Relaxed point defects in NbPO5 (P21/c)

Each is one defect in a periodic cell, named by the atoms that it adds and removes. Nearby atoms may have rearranged, and its site needn't be the most stable one. Unless it was free, the lattice is the bulk crystal's, which may come from another functional.

O in place of one P atom (Nb16O81P15, charge -1), loosely relaxed in r2SCAN:
112
Lattice="6.8089 -10.6523 -0.0156 -6.8089 -10.6523 0.0156 6.0491 0 -11.3037" pbc="T T T"
O 4.17 -17.436 -10.896
O 4.115 -12.101 -10.918
O 10.959 -12.136 -10.943
O 4.168 -6.775 -10.91
P 8.158 -14.784 -10.26
P 1.318 -9.449 -10.192
P 8.136 -9.425 -10.167
O 1.977 -5.499 -10.152
P 1.323 -14.747 -10.131
O 1.874 -10.833 -9.903
O 8.693 -10.82 -9.926
O 8.693 -5.495 -9.944
O 9.039 -13.699 -9.651
O -0.078 -9.316 -9.573
O 2.232 -8.364 -9.635
O 9.066 -8.359 -9.606
O 6.815 -14.813 -9.506
O 2.241 -13.699 -9.512
O 6.757 -9.299 -9.506
O 6.742 -4.011 -9.503
Nb 3.342 -17.347 -9.095
Nb 10.137 -12.066 -9.143
Nb 3.349 -12.041 -9.096
Nb 3.321 -6.711 -9.147
O 11.146 -10.475 -8.67
O 4.324 -15.777 -8.635
O 4.337 -10.472 -8.612
O 4.293 -5.161 -8.53
O 4.746 -13.136 -8.383
O 4.71 -18.442 -8.331
O 4.636 -7.813 -8.271
O 4.679 -2.486 -8.34
Nb 5.709 -14.7 -7.871
Nb -1.141 -9.384 -7.886
Nb 5.671 -9.355 -7.836
O 0.549 -6.814 -7.813
Nb 5.672 -4.049 -7.821
O 2.015 -6.425 -7.633
O 9.094 -11.975 -7.453
O 2.282 -17.282 -7.412
O 2.321 -11.975 -7.388
O 6.791 -11.012 -7.328
O 0.065 -10.928 -7.312
O 6.795 -5.665 -7.295
O 6.602 -16.49 -7.098
O 7.158 -13.481 -7.071
O 0.412 -8.043 -7.145
O 0.308 -13.414 -7.039
O 7.141 -8.132 -7.022
P 0.926 -12.058 -6.756
P 7.715 -12.091 -6.794
P 7.716 -6.754 -6.763
O 4.949 -14.774 -6.054
O -1.842 -9.451 -6.039
O 4.921 -9.451 -6.008
O 4.92 -4.082 -5.998
O 1.146 -17.196 -5.253
O 1.13 -11.871 -5.255
O 7.953 -11.894 -5.298
O 1.533 -6.438 -5.035
P -1.689 -14.545 -4.469
P 5.168 -14.524 -4.544
P -1.615 -9.201 -4.536
P 5.142 -9.225 -4.504
O -1.03 -7.823 -4.359
O 5.684 -13.118 -4.322
O 5.705 -7.832 -4.275
O -1.133 -13.159 -4.211
O -0.749 -15.628 -3.954
O -0.732 -10.295 -3.964
O 6.079 -10.292 -3.969
O -0.707 -4.92 -3.983
O 3.775 -14.669 -3.911
O -3.005 -9.282 -3.887
O 3.765 -9.34 -3.86
O 3.742 -4.062 -3.856
Nb 0.464 -6.572 -3.678
Nb 0.344 -17.267 -3.424
Nb 0.366 -11.941 -3.405
Nb 7.191 -11.94 -3.447
O 1.341 -18.839 -2.97
O 1.346 -13.536 -3
O 1.324 -2.866 -2.968
O 1.336 -8.237 -2.936
O 1.711 -16.181 -2.675
O -5.065 -10.835 -2.709
O 1.722 -10.884 -2.649
O 1.717 -5.532 -2.485
Nb 2.723 -14.61 -2.224
Nb -4.071 -9.244 -2.205
Nb 2.659 -9.237 -2.195
Nb 2.657 -4.005 -2.168
O 6.109 -12.002 -1.774
O -0.714 -6.671 -1.762
O -0.711 -17.328 -1.741
O 3.804 -12.96 -1.709
O -3.015 -12.938 -1.701
O -0.698 -11.986 -1.725
O 3.785 -7.605 -1.662
O -3.045 -7.621 -1.631
O 4.118 -15.818 -1.364
O -2.641 -10.474 -1.369
O 4.163 -10.489 -1.354
O -2.618 -15.786 -1.303
P -2.111 -11.88 -1.129
P 4.715 -11.874 -1.146
P -2.05 -6.55 -1.135
P 4.713 -6.542 -1.109
O 1.817 -14.451 -0.417
O -4.921 -9.255 -0.39
O 1.87 -9.201 -0.354
O 1.898 -3.793 -0.321

O in place of one P atom (Nb16O81P15, charge -3), loosely relaxed in r2SCAN:
112
Lattice="6.8089 -10.6523 -0.0156 -6.8089 -10.6523 0.0156 6.0491 0 -11.3037" pbc="T T T"
O 4.2 -17.445 -10.857
O 4.164 -12.052 -10.932
O 10.952 -12.13 -10.929
O 4.231 -6.733 -10.947
P 8.188 -14.731 -10.229
P 1.351 -9.446 -10.2
O 2.013 -5.458 -10.184
P 1.371 -14.798 -10.107
P 8.132 -9.424 -10.136
O 1.889 -10.844 -9.944
O 8.644 -10.834 -9.909
O 8.723 -5.529 -9.874
O 2.345 -8.386 -9.759
O 2.304 -13.706 -9.591
O 9.051 -13.678 -9.603
O 9.097 -8.38 -9.599
O 6.806 -14.765 -9.538
O 0.005 -9.268 -9.515
O 6.758 -9.253 -9.474
O 6.799 -3.974 -9.473
Nb 3.334 -6.685 -9.169
Nb 3.369 -12.04 -9.103
Nb 10.209 -11.92 -9.066
Nb 3.448 -17.439 -8.997
O 11.157 -10.464 -8.668
O 4.322 -15.766 -8.602
O 4.308 -10.434 -8.585
O 4.356 -5.168 -8.584
O 4.791 -13.06 -8.443
O 4.714 -2.506 -8.273
O 4.801 -18.428 -8.225
O 4.651 -7.784 -8.237
O 0.618 -6.442 -8.14
Nb 5.715 -14.696 -7.876
Nb 5.644 -9.329 -7.813
O 1.984 -6.478 -7.783
Nb 5.682 -4.042 -7.827
Nb -0.793 -9.331 -7.654
O -0.11 -11.264 -7.467
O 2.312 -17.354 -7.354
O 2.287 -12.016 -7.417
O 9.099 -11.917 -7.393
O 6.782 -10.981 -7.31
O 6.808 -5.723 -7.327
O 6.784 -16.26 -7.227
O 7.15 -13.441 -7.043
O 0.428 -13.614 -6.912
O 7.155 -8.172 -6.948
P 0.894 -12.174 -6.789
P 7.71 -12.058 -6.78
O 0.538 -8.731 -6.726
P 7.721 -6.778 -6.748
O 4.882 -14.684 -6.069
O -1.992 -9.58 -6.017
O 4.887 -9.448 -5.976
O 4.899 -4.15 -5.988
O 7.917 -11.865 -5.269
O 1.074 -11.816 -5.305
O 1.125 -17.168 -5.232
O 1.537 -6.489 -5.087
P 5.143 -14.51 -4.564
P -1.673 -9.228 -4.568
P -1.708 -14.55 -4.477
P 5.119 -9.207 -4.48
O -1.049 -7.85 -4.452
O -1.141 -13.159 -4.26
O 5.665 -13.117 -4.276
O 5.68 -7.811 -4.263
O -0.698 -4.929 -4.099
O -0.775 -15.612 -3.905
O 3.776 -14.693 -3.892
O -0.781 -10.291 -3.936
O 6.052 -10.271 -3.934
O 3.744 -9.311 -3.825
O -3.029 -9.229 -3.843
Nb 0.44 -6.601 -3.767
O 3.728 -4.033 -3.84
Nb 0.344 -11.925 -3.45
Nb 0.33 -17.244 -3.408
Nb 7.175 -11.93 -3.428
O 1.316 -18.827 -2.965
O 1.351 -13.51 -3.039
O 1.311 -8.21 -2.923
O 1.306 -2.853 -2.929
O 1.687 -10.863 -2.663
O -5.075 -10.826 -2.709
O 1.682 -16.158 -2.647
O 1.678 -5.526 -2.568
Nb 2.706 -14.575 -2.201
Nb -4.101 -9.229 -2.182
Nb 2.626 -9.227 -2.169
Nb 2.631 -4.029 -2.155
O -0.768 -6.669 -1.87
O -0.731 -12.013 -1.776
O 6.097 -11.965 -1.752
O -0.732 -17.345 -1.723
O 3.81 -12.941 -1.723
O -3.054 -12.945 -1.647
O -3.088 -7.599 -1.589
O 3.763 -7.619 -1.599
O 4.109 -15.798 -1.378
O -2.651 -10.473 -1.393
O -2.64 -15.81 -1.286
O 4.125 -10.483 -1.333
P -2.059 -6.53 -1.154
P -2.123 -11.879 -1.134
P 4.703 -11.859 -1.111
P 4.706 -6.557 -1.06
O 1.85 -14.408 -0.411
O -4.968 -9.278 -0.399
O 1.844 -9.201 -0.328
O 1.89 -3.903 -0.312

O in place of one P atom (Nb16O81P15, charge -5), loosely relaxed in r2SCAN:
112
Lattice="6.8089 -10.6523 -0.0156 -6.8089 -10.6523 0.0156 6.0491 0 -11.3037" pbc="T T T"
O 11.09 -11.959 -10.956
O 4.242 -17.456 -10.909
O 4.187 -12.183 -10.898
O 3.918 -6.765 -10.818
P 1.366 -14.809 -10.151
P 8.123 -14.504 -10.241
P 8.172 -9.355 -10.219
P 1.367 -9.543 -10.058
O 1.898 -10.953 -9.953
O 8.735 -10.737 -9.998
O 8.747 -5.537 -9.964
O 8.747 -15.829 -9.898
O 9.031 -13.383 -9.853
O 9.09 -8.29 -9.656
O 6.729 -14.314 -9.622
O 2.273 -13.736 -9.575
O 6.778 -9.245 -9.598
O 6.779 -4.049 -9.555
O -0.033 -9.438 -9.461
O 2.3 -8.549 -9.403
Nb 10.276 -11.841 -9.092
Nb 3.489 -17.375 -9.032
Nb 3.424 -12.134 -9.023
Nb 2.848 -6.659 -8.772
O 4.336 -5.168 -8.655
O 4.373 -15.751 -8.642
O 4.363 -10.522 -8.646
O 11.151 -10.373 -8.573
O 0.635 -6.826 -8.569
O 4.635 -7.832 -8.398
O 4.726 -2.476 -8.38
O 4.79 -18.395 -8.21
O 4.709 -13.209 -8.243
Nb 5.628 -9.25 -7.953
O 6.941 -16.369 -7.94
Nb 5.603 -4.111 -7.938
Nb 5.892 -14.817 -7.848
Nb -0.788 -9.251 -7.594
O 9.12 -11.939 -7.453
O 2.319 -17.285 -7.41
O 2.253 -11.974 -7.41
O -0.15 -11.21 -7.351
O 6.788 -11.026 -7.363
O 6.795 -5.715 -7.303
O 7.199 -8.178 -7.072
O 2.81 -6.494 -7.055
O 0.402 -13.605 -6.979
O 7.227 -13.49 -7.006
P 0.861 -12.185 -6.785
P 7.733 -12.057 -6.825
P 7.735 -6.784 -6.809
O 0.499 -8.701 -6.568
O 4.905 -9.406 -6.073
O 4.849 -4.109 -6.056
O 5.121 -14.976 -5.967
O -2.055 -9.459 -5.977
O 1.168 -17.273 -5.278
O 1.089 -11.893 -5.281
O 7.984 -11.837 -5.31
O 0.83 -6.166 -5.192
P -1.699 -14.579 -4.553
P 5.136 -9.218 -4.583
P 5.147 -14.518 -4.508
P -1.757 -9.262 -4.499
O 5.722 -13.118 -4.393
O -1.14 -13.194 -4.261
O 5.702 -7.834 -4.298
O -1.215 -7.875 -4.192
O -0.746 -15.656 -4.045
O 3.697 -14.506 -3.982
O -0.811 -10.336 -3.979
O 6.067 -10.29 -4.04
O 3.761 -9.337 -3.924
O 3.758 -4.086 -3.87
O -3.113 -9.417 -3.791
Nb 0.257 -6.551 -3.617
O -0.908 -4.855 -3.622
Nb 0.364 -17.276 -3.464
Nb 0.335 -11.957 -3.452
Nb 7.204 -11.921 -3.492
O 1.375 -8.147 -3.056
O 1.327 -13.5 -2.974
O 1.349 -2.853 -3.001
O 1.309 -18.841 -2.895
O 1.717 -16.153 -2.764
O 1.661 -10.819 -2.701
O -5.144 -10.828 -2.604
O 1.693 -5.538 -2.602
Nb 2.646 -9.208 -2.27
Nb 2.736 -14.599 -2.207
Nb 2.649 -4.029 -2.202
Nb -4.103 -9.242 -2.078
O 6.071 -12.01 -1.855
O -0.693 -17.281 -1.771
O -0.732 -11.993 -1.753
O -3.028 -12.965 -1.675
O -3.048 -7.637 -1.662
O 3.837 -7.62 -1.691
O 3.804 -12.971 -1.606
O -0.751 -6.685 -1.622
O 4.064 -15.847 -1.411
O 4.131 -10.488 -1.446
O -2.636 -15.81 -1.304
O -2.676 -10.515 -1.281
P -2.114 -11.921 -1.081
P 4.727 -11.841 -1.135
P 4.741 -6.549 -1.105
P -2.107 -6.571 -0.986
O 1.807 -14.49 -0.462
O 1.901 -9.125 -0.421
O 1.912 -3.876 -0.36
O -4.866 -9.192 -0.253

O in place of one P atom (Nb16O81P15, charge +2, atomic moments summing to 2.5 μB), loosely relaxed in r2SCAN:
112
Lattice="6.8089 -10.6523 -0.0156 -6.8089 -10.6523 0.0156 6.0491 0 -11.3037" pbc="T T T"
O 10.954 -12.15 -10.997
O 4.158 -17.438 -10.92
O 4.081 -12.062 -10.917
O 4.182 -6.706 -10.883
P 8.099 -14.836 -10.237
P 1.246 -9.365 -10.242
P 8.153 -9.443 -10.222
P 1.326 -14.733 -10.128
O 1.773 -10.789 -9.973
O 8.704 -10.843 -10.01
O 1.87 -5.553 -9.943
O 8.752 -5.452 -9.929
O 9.016 -13.734 -9.694
O 2.256 -8.354 -9.744
O 6.775 -9.331 -9.555
O 9.082 -8.376 -9.648
O 6.739 -14.734 -9.528
O 2.2 -13.632 -9.547
O -0.09 -9.227 -9.514
O 6.738 -4.038 -9.51
Nb 10.104 -12.134 -9.207
Nb 3.342 -17.377 -9.112
Nb 3.192 -11.885 -9.149
Nb 3.369 -6.726 -9.112
O 11.065 -10.481 -8.704
O 4.279 -10.427 -8.655
O 4.381 -15.812 -8.601
O 4.23 -5.155 -8.478
O 4.684 -2.492 -8.394
O 4.722 -18.426 -8.297
O 4.622 -13.019 -8.304
O 4.703 -7.818 -8.34
Nb 5.557 -14.497 -7.945
Nb -1.255 -9.451 -7.907
Nb 5.718 -9.388 -7.874
Nb 5.674 -4.051 -7.831
O 0.833 -7.238 -7.674
O 2.257 -17.296 -7.453
O 9.077 -12.006 -7.51
O 2.147 -6.891 -7.454
O 2.215 -11.885 -7.427
O 6.766 -11.056 -7.37
O -0.102 -11.019 -7.335
O 6.749 -5.697 -7.321
O 7.154 -13.52 -7.095
O 7.136 -8.161 -7.059
O 0.31 -13.468 -7.022
O 0.526 -8.298 -6.946
P 0.843 -12.069 -6.767
P 7.712 -12.125 -6.835
P 7.695 -6.769 -6.799
O 5.059 -14.944 -6.07
O 4.912 -9.453 -6.064
O -1.885 -9.393 -6.03
O 4.88 -4.061 -6.011
O 1.767 -4.931 -5.653
O 1.119 -17.211 -5.289
O 7.95 -11.921 -5.341
O 1.062 -11.846 -5.273
O 1.658 -6.037 -5.148
P 5.18 -14.622 -4.567
P 5.146 -9.241 -4.563
P -1.699 -14.528 -4.489
P -1.631 -9.142 -4.538
O 5.734 -13.227 -4.363
O -0.984 -7.767 -4.376
O 5.688 -7.846 -4.309
O -1.156 -13.139 -4.214
O -0.756 -15.611 -3.988
O 6.077 -10.323 -4.04
O -0.761 -10.248 -3.963
O 3.787 -14.731 -3.944
O 3.771 -9.378 -3.899
O -0.705 -5.031 -3.943
O -2.999 -9.161 -3.849
O 3.737 -4.045 -3.843
Nb 0.314 -17.257 -3.47
Nb 7.159 -11.965 -3.515
Nb 0.31 -11.905 -3.434
Nb 0.287 -6.628 -3.226
O 1.39 -8.156 -3.08
O 1.298 -18.846 -3.006
O 1.332 -13.495 -3.004
O 1.333 -2.881 -2.986
O -5.073 -10.865 -2.768
O 1.714 -16.188 -2.734
O 1.682 -10.827 -2.684
O 1.639 -5.518 -2.529
Nb 2.669 -14.604 -2.273
Nb -4.164 -9.271 -2.235
Nb 2.72 -9.283 -2.226
Nb 2.69 -3.916 -2.148
O -0.73 -17.304 -1.779
O 6.078 -12.014 -1.849
O 3.768 -12.968 -1.749
O -3.033 -12.932 -1.684
O -0.735 -11.954 -1.743
O 3.79 -7.631 -1.7
O -0.785 -6.815 -1.683
O -3.14 -7.609 -1.548
O 4.178 -15.798 -1.401
O -2.703 -10.461 -1.374
O 4.142 -10.504 -1.405
O -2.683 -15.815 -1.336
P 4.699 -11.903 -1.194
P -2.129 -11.841 -1.122
P 4.701 -6.551 -1.133
P -2.193 -6.548 -1.065
O 1.845 -14.606 -0.429
O -5.059 -9.233 -0.433
O 1.888 -9.189 -0.414
O 1.885 -3.827 -0.337

O in place of one P atom (Nb16O81P15, charge -2, atomic moments summing to 0.9 μB), loosely relaxed in r2SCAN:
112
Lattice="6.8089 -10.6523 -0.0156 -6.8089 -10.6523 0.0156 6.0491 0 -11.3037" pbc="T T T"
O 4.239 -6.771 -10.966
O 4.19 -17.463 -10.861
O 10.944 -12.161 -10.945
O 4.122 -12.05 -10.92
P 8.191 -14.746 -10.239
P 1.295 -9.38 -10.181
P 1.366 -14.778 -10.108
P 8.122 -9.43 -10.145
O 1.991 -5.488 -10.147
O 1.886 -10.765 -9.914
O 8.631 -10.841 -9.918
O 8.747 -5.497 -9.865
O 2.273 -13.668 -9.575
O 9.055 -13.698 -9.611
O -0.086 -9.287 -9.568
O 9.079 -8.381 -9.596
O 2.224 -8.298 -9.636
O 6.808 -14.779 -9.538
O 6.746 -9.263 -9.479
O 6.79 -3.982 -9.477
Nb 3.402 -6.678 -9.23
Nb 3.3 -11.976 -9.118
Nb 10.2 -11.929 -9.093
Nb 3.426 -17.444 -9.014
O 11.134 -10.47 -8.715
O 4.367 -15.783 -8.607
O 4.312 -10.438 -8.591
O 4.36 -5.171 -8.617
O 4.743 -13.046 -8.41
O 4.617 -7.8 -8.26
O 4.713 -2.508 -8.282
O 4.774 -18.43 -8.234
Nb 5.665 -14.602 -7.926
O 0.776 -6.298 -7.924
Nb 5.668 -9.347 -7.804
Nb 5.69 -4.022 -7.819
Nb -0.853 -9.337 -7.675
O 2.1 -6.214 -7.604
O 2.3 -17.342 -7.369
O 2.268 -11.978 -7.413
O 9.106 -11.91 -7.405
O -0.122 -11.245 -7.44
O 6.787 -10.977 -7.304
O 6.796 -5.711 -7.321
O 6.837 -16.234 -7.075
O 7.157 -13.436 -7.08
O 7.136 -8.158 -6.975
O 0.428 -13.604 -6.926
O 0.523 -8.631 -6.883
P 0.881 -12.16 -6.773
P 7.725 -12.062 -6.785
P 7.714 -6.768 -6.753
O 4.899 -14.699 -6.094
O -1.973 -9.605 -6.006
O 4.889 -9.443 -5.988
O 4.902 -4.134 -5.992
O 7.927 -11.884 -5.276
O 1.066 -11.827 -5.289
O 1.123 -17.184 -5.238
O 1.578 -6.581 -5.074
P 5.164 -14.538 -4.585
P -1.668 -9.243 -4.555
P -1.707 -14.559 -4.473
P 5.118 -9.22 -4.483
O -1.038 -7.87 -4.454
O 5.682 -13.143 -4.294
O 5.682 -7.828 -4.257
O -1.146 -13.171 -4.235
O -0.678 -4.957 -4.123
O 6.05 -10.294 -3.956
O -0.769 -15.626 -3.92
O 3.795 -14.72 -3.909
O -0.787 -10.309 -3.913
O 3.741 -9.331 -3.835
O -3.033 -9.238 -3.847
Nb 0.453 -6.627 -3.755
O 3.729 -4.06 -3.843
Nb 0.33 -17.256 -3.409
Nb 7.174 -11.951 -3.434
Nb 0.34 -11.938 -3.426
O 1.313 -18.84 -2.969
O 1.353 -13.53 -3.039
O 1.309 -8.247 -2.911
O 1.313 -2.863 -2.931
O 1.696 -16.176 -2.656
O 1.693 -10.889 -2.651
O -5.09 -10.832 -2.69
O 1.687 -5.54 -2.563
Nb 2.717 -14.591 -2.227
Nb -4.104 -9.242 -2.197
Nb 2.637 -9.248 -2.168
Nb 2.637 -4.042 -2.156
O -0.747 -6.688 -1.867
O 6.094 -11.987 -1.766
O -0.726 -17.346 -1.722
O -3.041 -12.96 -1.658
O 3.805 -12.955 -1.745
O -0.721 -12.021 -1.741
O -3.08 -7.601 -1.618
O 3.774 -7.635 -1.614
O 4.135 -15.803 -1.373
O -2.658 -10.485 -1.398
O -2.642 -15.824 -1.283
O 4.13 -10.5 -1.339
P -2.054 -6.542 -1.191
P -2.127 -11.887 -1.134
P 4.702 -11.881 -1.127
P 4.708 -6.57 -1.067
O 1.862 -14.445 -0.419
O -4.927 -9.208 -0.385
O 1.842 -9.199 -0.333
O 1.896 -3.892 -0.312

O in place of one P atom (Nb16O81P15, charge -4, atomic moments summing to 0.9 μB), loosely relaxed in r2SCAN:
112
Lattice="6.8089 -10.6523 -0.0156 -6.8089 -10.6523 0.0156 6.0491 0 -11.3037" pbc="T T T"
O 11.051 -12.028 -10.963
O 4.24 -17.452 -10.91
O 4.154 -12.15 -10.901
O 3.997 -6.772 -10.831
P 1.378 -14.798 -10.151
P 8.124 -14.596 -10.229
P 8.174 -9.392 -10.228
P 1.311 -9.491 -10.095
O 1.876 -10.9 -9.957
O 8.713 -10.789 -10.016
O 8.764 -5.524 -9.957
O 8.726 -15.953 -9.946
O 9.023 -13.499 -9.76
O 9.103 -8.333 -9.66
O 6.729 -14.476 -9.581
O 2.282 -13.717 -9.572
O 6.788 -9.269 -9.59
O -0.09 -9.435 -9.504
O 6.796 -4.035 -9.544
O 2.223 -8.478 -9.444
Nb 3.344 -12.043 -9.069
Nb 10.254 -11.879 -9.103
Nb 3.472 -17.4 -9.049
Nb 2.978 -6.672 -8.786
O 4.351 -5.149 -8.659
O 4.376 -15.774 -8.611
O 4.349 -10.514 -8.639
O 11.11 -10.402 -8.626
O 0.558 -6.646 -8.509
O 4.683 -7.84 -8.419
O 4.741 -2.475 -8.37
O 4.769 -18.428 -8.236
O 4.675 -13.164 -8.242
Nb 5.667 -9.262 -7.938
Nb 5.627 -4.092 -7.926
Nb 5.763 -14.672 -7.839
O 6.973 -16.334 -7.739
Nb -0.856 -9.305 -7.623
O 2.319 -17.296 -7.42
O 2.233 -11.949 -7.423
O 9.117 -11.942 -7.445
O 6.799 -10.999 -7.356
O -0.167 -11.221 -7.318
O 6.797 -5.718 -7.315
O 7.202 -8.177 -7.06
O 2.818 -6.556 -7.072
O 0.418 -13.613 -6.965
O 7.184 -13.453 -7.012
P 0.859 -12.188 -6.761
P 7.736 -12.04 -6.81
O 0.494 -8.596 -6.791
P 7.739 -6.778 -6.807
O 4.918 -9.408 -6.07
O 5.108 -14.949 -5.969
O -2.023 -9.492 -5.965
O 4.869 -4.107 -6.05
O 1.169 -17.25 -5.281
O 1.105 -11.901 -5.266
O 7.98 -11.83 -5.299
O 0.891 -6.172 -5.182
P 5.146 -9.217 -4.576
P -1.692 -14.567 -4.544
P 5.149 -14.514 -4.486
P -1.732 -9.262 -4.486
O 5.709 -13.111 -4.381
O -1.134 -13.182 -4.256
O 5.707 -7.829 -4.3
O -1.185 -7.872 -4.225
O -0.739 -15.643 -4.029
O 3.698 -14.528 -3.973
O -0.791 -10.33 -3.953
O 6.077 -10.285 -4.03
O 3.772 -9.341 -3.916
O 3.762 -4.076 -3.868
O -3.097 -9.397 -3.796
Nb 0.285 -6.56 -3.609
O -0.885 -4.86 -3.643
Nb 0.36 -17.267 -3.467
Nb 7.207 -11.917 -3.474
Nb 0.346 -11.963 -3.427
O 1.387 -8.166 -3.061
O 1.322 -13.518 -2.955
O 1.347 -2.854 -2.997
O 1.312 -18.841 -2.927
O 1.724 -16.165 -2.754
O 1.685 -10.838 -2.695
O -5.134 -10.825 -2.608
O 1.71 -5.541 -2.589
Nb 2.657 -9.216 -2.266
Nb 2.741 -14.618 -2.194
Nb 2.653 -4.028 -2.2
Nb -4.101 -9.217 -2.1
O -0.69 -17.291 -1.772
O 6.073 -12.019 -1.846
O -3.029 -12.955 -1.684
O -0.728 -11.992 -1.739
O -3.053 -7.628 -1.65
O 3.834 -7.62 -1.687
O -0.744 -6.688 -1.657
O 3.79 -12.968 -1.642
O 4.081 -15.839 -1.394
O 4.142 -10.491 -1.431
O -2.624 -15.807 -1.31
O -2.68 -10.5 -1.297
P -2.121 -11.904 -1.097
P 4.719 -11.856 -1.143
P 4.743 -6.548 -1.111
P -2.086 -6.571 -0.999
O 1.806 -14.498 -0.439
O 1.903 -9.145 -0.423
O 1.925 -3.866 -0.357
O -4.91 -9.182 -0.289

Nb in place of one O atom (Nb17O79P16, charge +1), loosely relaxed in r2SCAN:
112
Lattice="6.8089 -10.6523 -0.0156 -6.8089 -10.6523 0.0156 6.0491 0 -11.3037" pbc="T T T"
O 4.294 -17.372 -10.916
O 4.191 -12.125 -10.945
O 10.916 -12.139 -10.928
O 4.036 -6.74 -10.884
P 8.06 -14.758 -10.158
P 1.306 -14.746 -10.234
P 1.356 -9.43 -10.168
P 8.154 -9.445 -10.206
O 8.722 -5.482 -9.976
O 1.954 -10.791 -9.947
O 8.705 -10.832 -9.935
O 8.41 -16.228 -9.756
O 6.601 -14.655 -9.661
O 2.203 -13.658 -9.698
O 9.125 -8.366 -9.705
O -0.067 -9.366 -9.579
O 6.742 -4.033 -9.583
O 8.984 -13.738 -9.543
O 6.804 -9.286 -9.512
O 2.175 -8.309 -9.523
Nb 3.277 -17.339 -9.15
Nb 3.397 -12.1 -9.116
Nb 10.161 -12.052 -9.108
Nb 3.379 -6.745 -8.995
Nb 6.322 -16.796 -8.942
O 4.466 -15.845 -8.7
O 4.317 -5.11 -8.652
O 4.415 -10.506 -8.629
O 11.122 -10.435 -8.632
O 4.886 -18.333 -8.434
O 4.714 -2.471 -8.367
O 4.636 -13.231 -8.342
O 4.709 -7.819 -8.283
Nb -1.095 -9.428 -7.864
Nb 5.707 -4.061 -7.881
Nb 5.722 -9.434 -7.841
Nb 5.769 -14.671 -7.635
O 2.303 -17.308 -7.458
O 2.301 -11.965 -7.447
O 9.157 -11.958 -7.395
O 6.816 -5.697 -7.364
O 0.011 -10.981 -7.287
O 6.843 -11.045 -7.311
O 0.372 -8.036 -7.258
O 2.337 -6.539 -7.297
O 0.335 -13.457 -7.079
O 7.267 -13.5 -6.969
O 7.18 -8.164 -7.019
P 0.83 -6.592 -6.875
P 0.939 -12.095 -6.785
P 7.724 -6.775 -6.794
P 7.788 -12.08 -6.727
O 4.93 -4.125 -6.063
O 4.927 -9.492 -6.021
O -1.855 -9.318 -6.041
O 5.087 -15.008 -5.842
O 0.814 -6.361 -5.359
O 1.176 -17.177 -5.293
O 1.162 -11.914 -5.284
O 7.988 -11.847 -5.236
P -1.646 -14.549 -4.547
P -1.677 -9.209 -4.515
P 5.161 -9.226 -4.531
P 5.165 -14.55 -4.381
O -1.091 -13.16 -4.315
O 5.702 -13.141 -4.281
O 5.732 -7.835 -4.333
O -1.155 -7.825 -4.17
O -0.726 -15.627 -4
O -0.734 -10.298 -4.037
O 6.076 -10.294 -3.956
O 3.722 -14.615 -3.882
O -3.066 -9.393 -3.9
O 3.786 -9.312 -3.861
O 3.781 -4.015 -3.91
O -0.783 -4.896 -3.618
Nb 0.365 -17.274 -3.476
Nb 0.352 -11.94 -3.463
Nb 7.169 -11.922 -3.407
Nb 0.305 -6.596 -3.402
O 1.355 -18.846 -2.995
O 1.361 -8.162 -3.025
O 1.339 -2.869 -2.983
O 1.309 -13.517 -2.933
O 1.755 -5.55 -2.761
O 1.712 -16.189 -2.684
O 1.71 -10.836 -2.713
O -5.112 -10.85 -2.593
Nb 2.706 -3.961 -2.251
Nb 2.683 -14.611 -2.212
Nb -4.091 -9.26 -2.188
Nb 2.687 -9.265 -2.215
O -0.712 -17.342 -1.808
O -0.736 -11.992 -1.811
O 6.075 -12.013 -1.751
O -3.034 -12.967 -1.674
O 3.76 -12.956 -1.69
O -2.972 -7.638 -1.708
O -0.66 -6.713 -1.652
O 3.789 -7.641 -1.593
O -2.645 -15.82 -1.364
O 4.177 -15.824 -1.424
O -2.664 -10.497 -1.365
O 4.136 -10.493 -1.361
P -2.106 -11.89 -1.131
P 4.679 -11.887 -1.13
P -2.089 -6.553 -1.099
P 4.739 -6.548 -1.132
O 1.951 -14.61 -0.359
O 1.859 -9.238 -0.397
O -4.864 -9.129 -0.358
O 1.847 -3.942 -0.444
